Relaxed structures: amorphous SiO2/HfO2 with an oxide layer of 75% Y and 25% Zr

Each slab has the added oxide between SiO2 below and HfO2 above. Learned potentials melted, quenched and relaxed it. DFT then relaxed only its middle, for up to 12 steps.

A slab (Hf24O109Si24Y6Zr2), relaxed in r2SCAN:
165
Lattice="10.5 0 0 0 10.5 0 0 0 29" pbc="T T F"
O 8.869 8.301 5.184
O 10.175 5.834 5.305
O 0.759 0.532 5.442
O 6.502 7.397 5.431
O 6.655 10.052 5.434
O 0.396 3.266 5.487
O 6.299 2.237 5.571
O 8.28 4 5.586
O 0.887 8.255 5.746
Si 7.415 8.677 5.829
Si 10.03 7.358 5.872
Si 9.808 4.388 5.98
O 5.803 4.938 5.983
Si 6.811 3.659 6.177
Si 0.844 1.93 6.292
Si 6.358 0.833 6.415
Si 0.954 9.727 6.427
Si 6.037 6.415 6.627
O 2.39 1.992 6.855
O 4.859 0.7 7.131
O 2.43 9.941 7.095
O 7.738 0.859 7.314
O 4.779 7.23 7.268
O 9.678 7.114 7.435
O 10.159 9.803 7.449
O 10.222 1.77 7.492
O 7.6 8.695 7.471
Si 3.263 0.778 7.566
O 9.866 4.404 7.595
O 6.827 3.411 7.774
O 7.197 6.24 7.785
Si 9.21 0.554 7.961
Si 8.287 7.394 8.203
O 2.878 5.903 8.336
O 4.265 3.652 8.593
Si 3.914 7.117 8.611
Si 5.825 3.471 9.016
O 1.52 3.71 9.069
Si 10.408 4.114 9.102
Si 2.948 4.466 9.133
O 2.989 8.353 9.146
O 3.26 0.913 9.214
O 9.059 0.47 9.534
O 6.009 2.066 9.729
O 4.966 6.818 9.805
O 8.642 7.454 9.781
O 9.452 3.059 9.925
O 10.435 5.537 9.859
O 6.167 4.609 10.133
O 0.63 8.029 10.538
O 3.501 4.784 10.646
Si 9.947 6.869 10.615
Si 2.205 8.402 10.575
Si 9.103 1.622 10.68
Si 4.972 5.498 10.749
Si 3.459 0.715 10.819
O 2.44 9.931 11.212
O 5.006 0.496 11.328
Si 6.12 1.754 11.313
O 7.693 1.379 11.503
O 2.935 7.351 11.536
O 10.225 1.284 11.728
O 2.859 1.918 11.771
O 9.641 6.409 12.124
O 5.794 2.913 12.343
O 5.139 5.999 12.294
Si 4.011 7.133 12.72
Y 0.89 0.344 13.086
O 8.004 8 13.209
O 4.652 8.543 13.154
Si 3.181 2.468 13.344
Si 8.763 6.608 13.509
O 3.632 3.954 13.768
O 4.173 1.332 13.928
O 7.876 5.3 13.949
O 1.694 2.162 14.024
O 3.145 6.725 13.999
Y 6.61 9.375 13.972
Y 6.004 4.105 14.144
O 1.118 8.95 14.082
O 9.752 6.696 14.848
Zr 3.021 8.774 14.803
O 6.716 0.946 14.95
O 9.94 0.49 15.111
O 2.659 0.155 15.601
Y 3.18 5.303 15.647
O 5.066 9.259 15.634
Y 10.031 8.726 15.741
Zr 4.696 0.995 15.839
O 9.87 2.964 15.84
O 5.369 5.864 15.803
O 7.626 8.517 15.796
Hf 8.296 1.615 15.978
Hf 1.051 1.855 15.985
O 4.86 3.072 16.051
O 7.364 3.488 16.223
Y 9.121 5.007 16.243
O 2.594 7.796 16.365
O 1.999 3.557 16.479
Hf 6.048 7.729 16.756
Hf 5.776 4.287 17.47
O 7.377 5.841 17.54
O 1.123 0.623 17.577
O 8.002 0.579 17.574
O 4.058 0.449 17.709
O 0.419 5.768 17.676
O 0.506 8.608 17.707
O 3.797 5.139 17.863
Hf 2.456 9.349 17.977
O 4.442 8.014 18.074
Hf 1.662 4.199 18.405
O 6.921 8.335 18.477
O 0.074 3.03 18.581
O 5.508 2.897 18.792
Hf 7.77 10.027 19.233
O 2.557 2.635 19.329
Hf 0.369 7.145 19.263
Hf 0.72 1.377 19.414
Hf 4.282 1.487 19.411
Hf 3.907 6.606 19.36
Hf 7.727 6.659 19.438
O 2.28 7.956 19.419
O 9.114 8.191 19.521
O 2.423 0.109 19.809
O 5.812 5.787 19.755
O 5.944 0.197 19.878
O 9.512 0.331 19.884
O 2.184 5.509 19.883
O 9.389 5.646 19.859
O 0.621 1.514 21.514
O 4.125 1.509 21.513
O 7.63 1.513 21.518
O 0.625 6.765 21.526
O 4.127 6.76 21.523
O 7.633 6.762 21.522
O 0.628 4.237 21.722
O 4.125 4.233 21.712
O 7.63 4.236 21.717
O 0.629 9.484 21.714
O 4.13 9.482 21.708
O 7.633 9.485 21.712
Hf 2.379 0.099 21.994
Hf 5.881 0.1 21.997
Hf 9.38 0.104 22
Hf 2.378 5.351 22.009
Hf 5.877 5.351 22.003
Hf 9.379 5.354 22.01
Hf 0.627 2.762 23.104
Hf 4.125 2.762 23.099
Hf 7.627 2.764 23.104
Hf 0.63 8.018 23.109
Hf 4.131 8.016 23.104
Hf 7.632 8.016 23.104
O 2.375 1.469 23.465
O 5.877 1.469 23.47
O 9.377 1.471 23.474
O 2.379 3.91 23.537
O 5.874 3.911 23.527
O 9.377 3.913 23.536
O 2.379 6.723 23.48
O 5.882 6.72 23.474
O 9.379 6.724 23.484
O 2.382 9.165 23.527
O 5.881 9.163 23.525
O 9.381 9.167 23.532

A slab (Hf24O109Si24Y6Zr2), relaxed in r2SCAN:
165
Lattice="10.5 0 0 0 10.5 0 0 0 29" pbc="T T F"
O 4.819 0.511 5.24
O 2.461 5.691 5.404
O 5.513 8.206 5.392
O 7.657 6.452 5.545
O 1.726 8.403 5.507
O 7.354 10.024 5.508
O 10.147 10.12 5.48
O 2.208 0.648 5.568
O 3.628 3.132 5.594
O 5.112 5.533 5.581
O 10.402 6.494 5.774
Si 5.764 9.775 5.835
Si 3.611 1.467 5.917
Si 3.704 4.766 6.006
Si 6.106 6.777 5.984
Si 1.471 6.856 6.041
Si 1.202 9.896 5.987
Si 8.765 9.824 6.325
Si 8.962 6.721 6.516
O 8.879 8.307 6.921
O 5.441 9.821 7.442
O 8.666 0.412 7.514
O 3.866 1.414 7.517
O 3.632 4.993 7.627
O 6.324 6.992 7.589
O 1.096 9.805 7.591
O 8.414 3.063 7.662
O 1.766 6.825 7.65
O 8.94 5.704 7.795
Si 5.03 0.634 8.334
Si 7.987 1.631 8.311
O 6.371 1.542 8.384
Si 3.048 6.274 8.472
Si 8.961 4.293 8.592
O 4.09 7.516 8.67
O 0.04 3.918 8.953
Si 5.534 6.837 8.969
Si 1.254 10.409 9.124
O 1.2 1.536 9.218
O 5.12 5.365 9.607
O 2.598 9.724 9.63
O 2.814 3.616 9.69
O 4.85 0.017 9.817
Si 1.206 3.09 9.816
O 8.511 1.614 9.854
O 8.168 4.562 9.95
O 2.295 6.146 9.91
O 6.367 7.677 10.04
O 0.136 9.857 10.261
Si 4.117 4.284 10.43
Si 3.749 9.746 10.827
O 5.052 3.07 10.906
O 7.535 9.925 10.858
Si 8.046 0.929 11.218
Si 6.562 8.712 11.233
O 0.936 3.207 11.389
Si 2.695 6.554 11.415
O 3.052 8.168 11.504
O 3.704 5.257 11.733
O 3.245 0.494 11.771
Y 8.067 5.415 11.832
Si 10.328 9.931 11.838
O 5.208 9.236 11.932
O 9.354 0.687 12.181
O 7.054 1.771 12.152
Si 5.868 2.912 12.314
O 7.324 7.69 12.295
O 9.755 8.556 12.527
O 1.562 6.393 12.588
O 6.515 4.333 12.668
O 1.116 10.111 12.843
Si 2.47 0.561 13.161
O 9.519 4.594 13.204
Y 1.145 4.107 13.312
O 4.873 2.273 13.393
Si 8.415 8.217 13.467
Zr 1.976 8.165 13.721
O 2.16 1.965 13.839
O 3.735 7.516 14.101
O 7.746 9.523 14.086
O 3.158 10.022 14.212
O 8.651 6.893 14.307
Y 5.34 9.197 14.426
O 2.739 4.228 14.89
Y 8.15 1.163 15.089
Hf 3.917 2.647 15.053
Hf 8.864 4.971 15.079
O 7.906 3.32 15.207
O 5.245 4.063 15.349
O 1.104 7.603 15.347
Y 4.147 5.88 15.411
O 6.012 0.531 15.455
O 5.933 7.439 15.537
O 0.164 4.446 15.664
O 10.079 0.768 16.037
O 4.535 2.06 17.004
O 7.864 5.613 17.023
Y 6.239 3.854 17.211
O 2.531 5.788 17.202
O 4.865 9.187 17.212
O 7.445 1.896 17.32
O 1.847 2.269 17.314
Zr 1.197 7.56 17.346
O 2.238 9.385 17.256
O 7.419 9.364 17.343
Hf 1.066 4.206 17.425
O 5.166 5.821 17.422
Hf 0.806 0.374 17.482
Hf 5.943 0.435 17.467
Hf 6.202 7.603 17.475
O 10.266 8.891 17.836
O 0.031 6.044 18.083
O 9.861 3.657 18.396
Hf 3.397 2.236 18.804
Hf 8.754 5.546 18.797
O 9.879 0.652 18.892
Hf 8.597 2.183 18.914
O 4.636 3.866 18.928
Hf 3.744 5.729 18.904
Hf 3.55 9.262 18.856
Hf 8.658 9.384 18.875
O 4.621 0.538 19.046
O 4.802 7.566 19.122
O 7.762 7.425 19.155
O 2.221 7.527 19.249
O 2.103 0.489 19.318
O 7.471 3.974 19.312
O 2.126 4.057 19.28
O 7.341 0.458 19.388
O 3.322 2.232 20.966
O 8.575 2.233 20.984
O 3.317 5.731 20.965
O 8.57 5.736 20.983
O 3.323 9.245 20.967
O 8.579 9.242 20.984
O 0.792 2.232 21.17
O 6.049 2.235 21.176
O 0.79 5.731 21.166
O 6.044 5.736 21.17
O 0.795 9.234 21.172
O 6.05 9.237 21.175
Hf 1.906 3.982 21.45
Hf 1.904 7.483 21.448
Hf 1.91 0.484 21.452
Hf 7.164 0.486 21.469
Hf 7.16 3.985 21.466
Hf 7.159 7.485 21.467
Hf 4.569 2.234 22.557
Hf 9.826 2.23 22.567
Hf 4.568 5.734 22.554
Hf 9.824 5.731 22.566
Hf 4.572 9.237 22.555
Hf 9.829 9.232 22.567
O 3.279 0.489 22.927
O 8.533 0.485 22.945
O 3.275 3.986 22.923
O 8.528 3.984 22.94
O 3.275 7.486 22.917
O 8.529 7.485 22.94
O 0.476 0.481 22.987
O 5.719 0.484 22.989
O 0.471 3.981 22.984
O 5.715 3.987 22.984
O 0.472 7.479 22.982
O 5.714 7.485 22.985

A slab (Hf24O109Si24Y6Zr2), relaxed in r2SCAN:
165
Lattice="10.5 0 0 0 10.5 0 0 0 29" pbc="T T F"
O 3.032 5.545 5.192
O 1.016 7.548 5.226
O 3.666 2.724 5.268
O 10.329 9.98 5.417
O 8.821 7.913 5.493
O 6.169 8.656 5.617
O 4.324 0.111 5.653
O 1.853 0.997 5.8
O 9.912 2.078 5.913
O 6.963 6.157 5.857
Si 2.386 6.914 5.874
O 3.54 8.05 5.854
Si 10.304 8.427 5.895
Si 3.625 4.202 5.958
Si 3.38 1.358 6.12
Si 0.332 0.782 6.235
Si 7.364 7.682 6.16
Si 4.714 9.126 6.198
O 7.902 3.769 6.345
O 5.187 4.408 6.325
O 10.488 4.592 6.637
Si 6.7 4.818 6.703
Si 9.413 3.357 6.78
O 2.556 3.998 7.181
O 1.871 6.428 7.357
O 10.494 8.426 7.525
Si 1.29 4.928 7.593
O 3.558 1.579 7.727
O 0.295 0.471 7.839
O 7.48 7.823 7.76
O 4.841 9.188 7.799
O 9.469 2.91 8.341
O 6.757 5.049 8.314
Si 10.331 9.633 8.614
O 4.723 3.605 8.941
O 8.764 9.767 8.998
Si 4.189 2.08 9.095
O 0.858 4.538 9.111
Si 7.743 8.519 9.202
Si 5.042 9.761 9.282
O 5.235 0.866 9.412
Si 6.02 4.353 9.553
Si 10.141 3.589 9.679
O 6.376 9.065 9.864
O 0.703 9.266 9.914
O 3.758 9.244 10.126
O 3.153 2.196 10.331
O 6.811 3.13 10.256
O 8.419 7.556 10.317
O 9.082 4.554 10.45
O 5.651 5.488 10.635
O 0.112 2.494 10.798
Si 0.731 9.333 11.517
O 3.392 4.638 11.633
Si 3.444 3.016 11.712
Si 3.689 8.779 11.669
Si 6.631 2.557 11.762
Si 4.633 5.692 11.905
O 4.146 7.256 11.871
Si 8.644 7.655 11.929
O 0.646 0.339 12.029
O 7.118 1.056 11.981
Si 8.935 4.638 12.068
O 5.006 2.67 12.174
O 10.161 8.286 12.197
O 2.125 8.777 12.157
Si 0.605 1.972 12.283
O 8.439 6.14 12.494
O 4.57 9.827 12.521
O 2.164 2.51 12.609
O 7.737 3.551 12.591
O 7.642 8.609 12.712
O 10.322 4.352 12.768
Hf 6.423 10.07 13.226
O 5.267 5.532 13.327
O 10.356 1.958 13.734
O 6.478 1.128 14.543
O 2.489 6.394 14.549
Y 1.027 4.723 14.581
Y 1.093 8.055 14.656
Y 8.223 2.489 14.78
O 10.109 6.471 14.775
Y 4.614 6.97 14.784
O 5.671 9.171 14.915
Y 1.114 0.902 15.447
Y 4.479 0.872 15.424
O 2.715 9.81 15.351
O 2.824 2.54 15.477
O 7.012 4.12 15.469
Zr 8.324 5.833 15.539
O 10.258 9.63 15.453
O 9.721 3.969 15.572
O 6.66 6.918 15.574
Zr 6.541 8.577 16.85
O 8.561 7.511 16.958
O 4.471 7.613 16.96
O 1.255 7.771 17.005
O 4.892 2.323 17.081
O 8.263 2.354 17.098
O 1.319 4.871 17.105
O 0.957 2.343 17.169
O 4.646 4.868 17.163
Hf 3.013 3.504 17.314
O 8.07 10.009 17.26
O 4.774 10.169 17.255
Hf 9.972 9.015 17.426
O 1.243 10.293 17.443
Hf 6.442 3.716 17.474
O 8.252 5.014 17.47
Hf 2.961 8.997 17.538
Hf 9.936 3.634 17.631
O 6.486 7.465 18.608
Hf 8.131 0.977 18.75
Hf 1.274 6.312 18.672
Hf 4.66 6.282 18.68
Hf 4.838 1.023 18.809
O 2.973 2.196 18.809
Hf 8.294 6.474 18.845
Hf 1.144 1.156 18.876
O 6.517 2.282 18.964
O 2.943 7.491 18.958
O 10.058 7.519 18.965
O 9.868 2.237 19.115
O 2.957 4.951 19.157
O 6.373 4.974 19.174
O 10.065 4.989 19.2
O 3.042 10.194 19.231
O 9.907 10.216 19.169
O 6.453 10.275 19.288
O 1.212 0.865 20.887
O 4.719 0.867 20.882
O 8.222 0.861 20.891
O 1.209 6.112 20.887
O 4.718 6.112 20.883
O 8.214 6.111 20.887
O 1.213 3.588 21.076
O 4.716 3.591 21.076
O 8.213 3.583 21.076
O 1.217 8.84 21.078
O 4.721 8.842 21.067
O 8.223 8.837 21.078
Hf 2.963 4.708 21.369
Hf 6.467 4.708 21.37
Hf 9.962 4.707 21.369
Hf 2.97 9.959 21.365
Hf 6.473 9.96 21.365
Hf 9.97 9.96 21.376
Hf 1.215 2.123 22.468
Hf 4.717 2.125 22.465
Hf 8.215 2.123 22.471
Hf 1.214 7.374 22.467
Hf 4.717 7.377 22.46
Hf 8.216 7.372 22.469
O 2.971 0.835 22.832
O 6.467 0.836 22.834
O 9.97 0.834 22.848
O 2.965 6.087 22.833
O 6.467 6.086 22.839
O 9.964 6.083 22.839
O 2.964 3.276 22.896
O 6.465 3.277 22.9
O 9.963 3.275 22.896
O 2.97 8.526 22.89
O 6.465 8.527 22.89
O 9.967 8.525 22.903

A slab (Hf24O109Si24Y6Zr2), relaxed in r2SCAN:
165
Lattice="10.5 0 0 0 10.5 0 0 0 29" pbc="T T F"
O 9.397 2.346 5.332
O 8.346 4.826 5.339
O 0.727 4.237 5.365
Si 9.644 3.925 5.733
O 1.41 1.772 5.801
O 10.32 10.194 5.822
O 6.551 6.678 5.945
O 3.377 3.662 6.009
Si 10.37 1.303 6.118
Si 1.814 3.294 6.212
O 2.364 9.515 6.326
Si 7.235 5.285 6.455
O 6.019 4.172 6.6
O 4.699 8.564 6.551
Si 0.819 9.331 6.777
O 4.219 6.012 6.87
Si 5.361 7.169 6.937
Si 4.443 4.417 6.993
O 0.429 7.787 7.106
O 9.6 4.135 7.32
Si 3.451 9.07 7.455
O 9.992 1.498 7.699
O 1.483 3.366 7.81
O 7.773 5.666 7.965
O 2.749 7.837 8.292
O 0.869 9.965 8.277
Si 0.24 4.218 8.439
O 4.112 3.984 8.517
Si 1.226 7.245 8.454
O 5.928 7.349 8.465
O 4.053 10.207 8.457
O 0.948 5.666 8.55
Si 10.428 0.563 8.952
Si 7.262 6.7 9.11
O 6.561 0.426 9.422
O 9.132 10.365 9.572
O 8.381 7.793 9.653
Si 5.049 10.441 9.696
O 9.918 3.806 9.765
O 0.561 7.825 9.845
Si 3.568 4.276 10.026
O 0.775 1.286 10.094
O 3.1 5.826 10.169
O 2.161 3.471 10.347
Si 7.876 0.472 10.411
O 6.873 5.84 10.43
O 4.226 1.121 10.464
Si 9.7 7.576 10.645
O 8.255 2.033 10.671
O 5.158 9.129 10.654
Si 1.307 2.372 11.145
Si 9.191 3.243 11.112
O 9.435 6.04 11.081
O 4.412 4.119 11.443
Si 7.929 5.727 11.653
O 7.737 10.203 11.775
Si 3.692 1.003 11.961
O 0.025 2.916 12.008
O 8.179 4.159 12.046
Zr 3.087 5.937 12.14
O 2.258 1.67 12.228
O 9.8 8.216 12.209
Si 4.747 8.858 12.195
O 4.375 7.336 12.431
O 3.489 9.931 12.437
O 1.452 6.835 12.704
O 7.515 6.613 12.914
O 4.766 1.598 12.985
Y 7.876 8.91 13.434
O 5.743 9.283 13.373
Si 0.186 7.42 13.485
O 2.812 4.448 13.553
Zr 4.666 3.598 13.683
O 9.929 6.164 14.19
O 5.488 5.225 14.606
O 0.458 8.566 14.579
Y 4.271 0.072 14.67
Y 7.867 5.09 14.704
O 6.749 2.973 14.884
O 9.388 3.478 14.925
Y 0.94 4.494 14.894
O 8.151 0.053 15.322
O 4.156 2.62 15.325
O 2.308 0.441 15.406
O 3.532 8.491 15.357
O 7.208 8.172 15.498
Hf 8.323 2.064 15.817
O 2.04 5.848 16.12
Y 5.127 7.065 16.113
Hf 1.736 9.055 16.096
O 5.648 10.101 16.219
Si 7.21 9.592 16.291
O 1.108 3.137 16.629
Hf 5.561 3.426 16.649
O 7.209 4.761 16.789
Hf 2.181 1.529 17.137
O 4.349 4.977 17.122
O 0.645 0.108 17.215
O 6.715 1.811 17.283
Si 2.873 5.654 17.47
O 9.184 2.356 17.573
O 3.576 7.115 17.843
O 6.875 7.183 17.821
O 1.126 8.152 17.785
O 3.332 10.082 17.823
O 4.072 2.147 17.863
O 7.351 9.837 17.899
O 10.338 5.525 18.053
Hf 5.202 0.276 18.183
Hf 0.085 3.607 18.448
O 2.3 4.602 18.598
Hf 7.249 5.41 18.816
O 6.051 3.752 18.865
O 1.292 1.915 19.012
Hf 0.16 10.467 19.146
Hf 7.593 2.272 19.192
Hf 0.105 7.174 19.161
O 9.375 8.897 19.197
O 8.682 3.939 19.424
Hf 7.265 8.32 19.378
Hf 3.214 8.449 19.384
O 5.255 9.097 19.367
Y 4.017 3.664 19.55
O 5.748 1.307 19.817
O 8.63 6.616 19.818
O 9.021 1.039 19.864
O 5.75 6.304 19.892
O 1.959 6.844 19.919
O 1.812 9.738 19.961
O 0.215 2.563 21.459
O 3.721 2.559 21.457
O 7.221 2.561 21.458
O 0.214 7.814 21.471
O 3.72 7.811 21.469
O 7.222 7.813 21.47
O 0.222 0.035 21.657
O 3.723 0.032 21.654
O 7.224 0.033 21.657
O 0.224 5.288 21.665
O 3.723 5.286 21.66
O 7.225 5.286 21.662
Hf 1.973 1.148 21.94
Hf 5.474 1.147 21.94
Hf 8.972 1.151 21.943
Hf 1.973 6.401 21.954
Hf 5.475 6.399 21.954
Hf 8.973 6.404 21.957
Hf 0.223 3.812 23.046
Hf 3.723 3.81 23.043
Hf 7.224 3.81 23.045
Hf 3.723 9.066 23.049
Hf 0.222 9.067 23.053
Hf 7.223 9.065 23.052
O 1.972 2.518 23.411
O 5.473 2.517 23.412
O 8.971 2.518 23.418
O 1.97 7.771 23.424
O 5.472 7.77 23.426
O 8.97 7.771 23.432
O 1.976 4.958 23.477
O 5.473 4.957 23.476
O 8.975 4.959 23.478
O 1.974 10.213 23.471
O 5.472 10.213 23.472
O 8.973 10.215 23.474

A slab (Hf24O109Si24Y6Zr2), relaxed in r2SCAN:
165
Lattice="10.5 0 0 0 10.5 0 0 0 29" pbc="T T F"
O 9.19 0.723 5.086
O 6.332 1.3 5.065
O 3.861 0.31 5.229
O 1.359 10.039 5.312
O 3.289 8.157 5.492
O 3.444 5.372 5.645
Si 7.74 1.018 5.839
Si 4.929 1.329 5.919
Si 2.856 9.693 5.874
Si 10.483 0.13 5.957
O 4.402 2.863 5.999
Si 3.821 6.833 6.271
O 5.456 6.79 6.288
O 1.947 3.514 6.644
Si 3.469 4.04 6.594
O 7.414 4.981 6.558
O 7.447 10.14 6.621
O 8.003 7.577 6.654
O 0.426 1.409 6.827
O 7.867 2.301 6.826
O 9.841 3.925 6.792
O 9.927 9.384 6.83
Si 6.879 6.454 6.983
Si 0.567 2.962 7.218
Si 8.284 3.799 7.254
Si 8.409 9.022 7.259
O 5.157 0.792 7.452
O 3.045 9.826 7.505
O 3.082 6.84 7.749
O 3.98 4.497 8.099
O 5.314 8.679 8.273
Si 4.472 10.071 8.278
O 6.716 6.516 8.602
O 0.556 2.949 8.836
O 8.104 3.951 8.846
Si 3.402 5.77 8.894
O 8.279 9.181 8.851
Si 5.694 7.503 9.382
O 2.072 5.214 9.604
O 4.209 0.284 9.685
O 4.46 6.542 9.832
Si 1.402 3.773 9.988
Si 7.438 3.516 10.319
Si 8.021 8.861 10.402
O 7.046 1.95 10.568
O 6.583 8.105 10.59
O 2.454 2.797 10.711
O 6.079 4.308 10.735
O 9.267 8.007 10.958
O 0.415 4.288 11.145
O 3.781 8.7 11.081
Si 4.103 10.231 11.199
O 7.967 10.197 11.285
O 8.463 3.818 11.564
Si 6.935 0.847 11.768
O 5.49 0.145 11.918
O 2.923 0.595 11.991
Si 9.956 3.369 12.023
O 10.129 1.803 12.089
Si 5.156 4.253 12.089
Si 2.922 2.256 12.181
O 4.086 5.395 12.164
O 4.447 2.793 12.339
O 1.093 8.537 12.297
Y 3.063 7.269 12.441
Si 10.058 8.039 12.37
O 9.911 6.519 12.904
Y 0.753 0.205 13.189
O 7.302 1.264 13.313
O 1.918 2.407 13.423
O 6.228 4.338 13.391
O 9.411 9.135 13.38
O 10.073 4.042 13.598
O 3.911 8.65 13.842
Si 0.119 5.599 14.009
O 1.709 5.908 14.05
Y 8.214 2.904 14.512
O 9.602 1.082 14.803
Si 5.903 5.125 14.788
Y 8.041 10.022 14.754
O 4.467 5.819 14.86
O 7.041 6.28 14.934
O 2.059 0.257 15.146
O 10.013 5.886 15.464
Zr 3.69 9.557 15.463
Y 0.951 2.292 15.586
Hf 2.823 5.958 15.839
O 6.156 3.98 15.925
O 5.891 9.584 16.047
O 2.086 4.11 16.176
O 2.589 7.958 16.19
O 8.946 8.614 16.193
O 9.403 3.279 16.254
Zr 8.388 6.649 16.277
O 3.848 5.303 17.65
O 7.912 5.247 17.706
O 3.939 10.381 17.696
O 0.915 2.295 17.858
O 4.073 2.668 17.98
Hf 5.704 3.836 17.974
O 0.302 7.519 18.033
O 7.401 7.691 17.96
O 7.363 2.668 18.059
O 4.261 7.886 18.142
Hf 5.775 9.205 18.063
Hf 9.281 3.732 18.177
O 0.485 4.82 18.175
Hf 9.246 8.903 18.21
Y 2.15 8.968 18.247
Hf 2.328 3.881 18.259
O 0.172 10.223 18.438
O 7.799 10.315 18.359
Hf 3.998 1.173 19.432
O 5.797 5.246 19.408
Hf 4.081 6.508 19.53
O 5.676 0.062 19.615
Hf 0.741 1.256 19.567
Hf 7.325 1.343 19.569
Hf 0.505 6.275 19.6
Hf 7.511 6.409 19.584
O 2.372 5.275 19.744
O 2.352 0.072 19.79
O 9.308 2.257 19.824
O 9.188 5.206 19.868
O 2.317 2.603 19.994
O 5.704 2.578 19.984
O 2.254 7.723 20.012
O 9.154 7.868 20.009
O 5.859 7.744 20.075
O 0.525 1.38 21.669
O 4.021 1.381 21.671
O 7.524 1.38 21.671
O 0.525 6.631 21.674
O 4.022 6.63 21.675
O 7.521 6.632 21.674
O 0.522 3.902 21.862
O 4.023 3.903 21.867
O 7.523 3.903 21.865
O 0.522 9.152 21.865
O 4.025 9.155 21.864
O 7.521 9.152 21.868
Hf 2.272 2.785 22.155
Hf 5.772 2.785 22.155
Hf 9.272 2.784 22.155
Hf 2.273 8.035 22.158
Hf 5.771 8.034 22.161
Hf 9.272 8.034 22.159
Hf 0.523 0.119 23.251
Hf 4.024 0.119 23.252
Hf 7.523 0.118 23.253
Hf 0.523 5.368 23.253
Hf 4.022 5.369 23.256
Hf 7.523 5.369 23.254
O 2.271 1.409 23.628
O 5.773 1.403 23.622
O 9.272 1.404 23.624
O 2.272 6.659 23.63
O 5.769 6.654 23.63
O 9.273 6.655 23.628
O 2.27 4.217 23.682
O 5.773 4.213 23.684
O 9.273 4.215 23.682
O 2.274 9.469 23.681
O 5.772 9.463 23.689
O 9.273 9.465 23.685

A slab (Hf24O109Si24Y6Zr2), relaxed in r2SCAN:
165
Lattice="10.5 0 0 0 10.5 0 0 0 29" pbc="T T F"
O 3.067 4.83 5.218
O 5.625 4.54 5.338
O 4.667 7.1 5.286
O 2.52 8.545 5.413
O 5.421 1.825 5.598
O 1.335 2.779 5.627
Si 4.436 5.567 5.732
O 0.04 7.7 5.747
O 4.965 9.688 5.73
O 0.708 10.421 5.67
O 9.241 5.176 5.858
Si 4.02 8.399 6.022
O 3.071 0.876 6.119
O 7.597 3.036 6.097
Si 1.106 8.886 6.13
Si 1.522 1.25 6.233
Si 5.995 3.208 6.202
Si 2.011 4.146 6.26
Si 4.64 0.647 6.364
Si 10.241 6.297 6.525
O 1.077 5.396 6.713
Si 8.636 4.002 6.827
O 4.352 5.691 7.352
O 9.753 3.099 7.568
O 2.792 3.655 7.613
O 5.402 3.393 7.727
O 3.855 8.33 7.652
O 1.115 1.322 7.778
O 1.316 8.785 7.757
O 5.012 0.699 7.948
O 9.558 6.74 7.945
O 7.817 4.798 7.984
Si 4.153 4.334 8.211
Si 10.461 2.067 8.586
Si 2.661 8.774 8.674
Si 8.626 5.834 8.913
O 9.424 1.005 9.219
Si 4.232 0.749 9.338
O 3.05 10.174 9.355
O 7.421 6.774 9.503
O 3.546 2.159 9.713
O 4.329 4.77 9.729
O 0.812 2.69 9.829
O 2.152 7.882 9.923
O 9.397 5.251 10.218
O 5.307 0.379 10.524
Si 9.391 0.17 10.618
Si 2.237 2.692 10.598
O 7.921 9.951 10.62
O 0.114 9.598 10.679
Si 6.787 6.857 10.995
O 2.461 4.217 11.116
O 5.971 8.296 11.087
Si 1.121 8.373 11.117
Si 6.432 9.843 11.202
Si 4.268 4.943 11.381
O 5.759 5.734 11.439
O 0.185 7.131 11.521
Si 9.521 6.044 11.656
O 9.434 1.206 11.844
O 2.384 1.867 11.987
O 8.097 6.772 11.982
O 2.088 8.732 12.349
O 4.596 3.642 12.387
O 3.482 5.985 12.451
Y 4.572 1.543 12.708
O 6.233 10.383 12.703
O 9.938 5.029 12.833
Si 8.835 1.781 13.245
O 7.582 2.788 13.15
Y 2.344 3.794 13.308
Zr 3.618 7.827 13.323
O 10.101 2.669 13.891
O 5.385 8.297 14.065
O 8.405 0.529 14.177
Si 9.99 4.262 14.275
O 3.267 2.27 14.508
O 3.166 9.773 14.473
Hf 6.749 10.056 14.696
O 5.63 1.37 14.78
O 0.957 4.649 14.9
Y 6.605 3.523 14.952
O 2.845 7.161 15.059
O 10.224 8.484 15.148
O 8.709 4.554 15.215
O 7.544 8.128 15.358
Zr 1.607 8.78 15.632
Hf 3.711 0.765 15.711
O 5.379 5.235 15.658
Y 5.493 7.441 16.092
Si 8.931 8.519 16.134
O 5.328 9.881 16.317
O 1.97 0.005 16.594
O 8.528 10.009 16.614
Y 2.134 5.57 16.731
O 6.886 3.652 17.242
Y 8.637 5.207 17.339
O 9.2 7.524 17.409
O 1.552 7.768 17.387
O 3.474 3.931 17.611
O 3.857 1.288 17.744
Hf 5.265 4.832 17.739
O 3.994 6.543 17.708
O 0.287 5.247 17.764
O 6.777 6.35 17.843
O 7.083 1.15 17.982
Hf 5.425 0.028 18.349
O 0.08 9.814 18.415
O 6.776 9.077 18.641
O 3.902 9.182 18.646
Hf 2.05 10.214 18.658
Hf 8.623 10.262 18.668
O 8.905 3.713 19.017
Hf 0.105 7.775 19.15
Hf 7.215 2.627 19.306
Hf 3.575 2.67 19.363
O 5.416 3.75 19.45
Hf 3.42 7.428 19.477
Hf 7.281 7.394 19.538
Hf 0.214 4.48 19.62
O 1.84 3.534 19.654
O 9.086 6.247 19.81
O 1.636 6.259 19.841
O 2.211 1.143 19.902
O 5.325 1.277 19.936
O 1.802 8.675 19.917
O 8.888 8.678 19.896
O 8.672 1.27 19.952
O 5.334 6.866 20.009
O 0.116 4.94 21.592
O 3.614 4.938 21.593
O 7.113 4.939 21.591
O 0.115 10.19 21.59
O 3.614 10.189 21.591
O 7.115 10.19 21.588
O 0.116 2.217 21.785
O 3.616 2.216 21.785
O 7.115 2.216 21.784
O 0.116 7.467 21.785
O 3.615 7.465 21.788
O 7.116 7.466 21.784
Hf 1.865 1.103 22.075
Hf 5.365 1.103 22.074
Hf 8.866 1.104 22.073
Hf 1.864 6.353 22.077
Hf 5.365 6.352 22.076
Hf 8.866 6.353 22.076
Hf 0.116 3.688 23.174
Hf 3.616 3.688 23.176
Hf 7.115 3.688 23.175
Hf 0.116 8.94 23.175
Hf 3.616 8.939 23.175
Hf 7.116 8.939 23.172
O 8.865 4.982 23.548
O 1.863 10.234 23.549
O 5.366 10.234 23.548
O 8.864 10.233 23.546
O 1.866 2.541 23.599
O 5.365 2.543 23.599
O 8.865 2.541 23.598
O 1.863 4.983 23.551
O 5.365 4.984 23.551
O 1.865 7.792 23.601
O 5.367 7.794 23.598
O 8.866 7.792 23.6
